Relaxed crystal structures

La2PbSi2 (Cmmm), relaxed in r2SCAN+rVV10:
{"group": "Cmmm", "cell": {"a": 3.91, "b": 14.895, "c": 4.443}, "sites": [["La", "4i", 0, 0.1343, 0], ["Pb", "2c", 0.5, 0, 0.5], ["Si", "4j", 0, 0.2951, 0.5]]}

La2GeSi2 (Cmcm), relaxed in r2SCAN+rVV10:
{"group": "Cmcm", "cell": {"a": 4.261, "b": 24.987, "c": 4.438}, "sites": [["La", "4c", 0, 0.07, 0.25], ["La", "4c", 0, 0.7019, 0.25], ["Ge", "4c", 0, 0.8304, 0.25], ["Si", "4c", 0, 0.3856, 0.25], ["Si", "4c", 0, 0.479, 0.25]]}

La2SnSi2 (P4/mbm), relaxed in r2SCAN+rVV10:
{"group": "P4/mbm", "cell": {"a": 7.516, "c": 4.489}, "sites": [["La", "4g", 0.1817, 0.6817, 0], ["Sn", "2b", 0, 0, 0.5], ["Si", "4h", 0.3887, 0.8887, 0.5]]}

La2Th3 (R-3m), relaxed in r2SCAN+rVV10:
{"group": "R-3m", "cell": {"a": 3.568, "c": 44.579}, "sites": [["La", "6c", 0, 0, 0.2039], ["Th", "3a", 0, 0, 0], ["Th", "6c", 0, 0, 0.3976]]}

La2PbGe2 (Cmmm), relaxed in r2SCAN+rVV10:
{"group": "Cmmm", "cell": {"a": 4.043, "b": 15.114, "c": 4.411}, "sites": [["La", "4i", 0, 0.1333, 0], ["Pb", "2c", 0.5, 0, 0.5], ["Ge", "4j", 0, 0.3004, 0.5]]}

Ac2PbGe2 (Cmmm), no spin, relaxed in r2SCAN+rVV10:
{"group": "Cmmm", "cell": {"a": 4.18, "b": 15.461, "c": 4.565}, "sites": [["Ac", "4i", 0, 0.1324, 0], ["Pb", "2c", 0.5, 0, 0.5], ["Ge", "4j", 0, 0.299, 0.5]]}

La2Si3 (Imm2), relaxed in r2SCAN+rVV10:
{"group": "Imm2", "cell": {"a": 4.01, "b": 4.327, "c": 14.403}, "sites": [["La", "2a", 0, 0, 0], ["La", "2b", 0, 0.5, 0.2489], ["Si", "2a", 0, 0, 0.421], ["Si", "2a", 0, 0, 0.5829], ["Si", "2b", 0, 0.5, 0.8298]]}

La2Sc2O (P4/mmm), relaxed in r2SCAN+rVV10:
{"group": "P4/mmm", "cell": {"a": 5.33, "c": 4.191}, "sites": [["La", "2e", 0, 0.5, 0.5], ["Sc", "1a", 0, 0, 0], ["Sc", "1c", 0.5, 0.5, 0], ["O", "1b", 0, 0, 0.5]]}

LaTh (P4/mmm), relaxed in r2SCAN+rVV10:
{"group": "P4/mmm", "cell": {"a": 3.551, "c": 5.191}, "sites": [["La", "1a", 0, 0, 0], ["Th", "1d", 0.5, 0.5, 0.5]]}
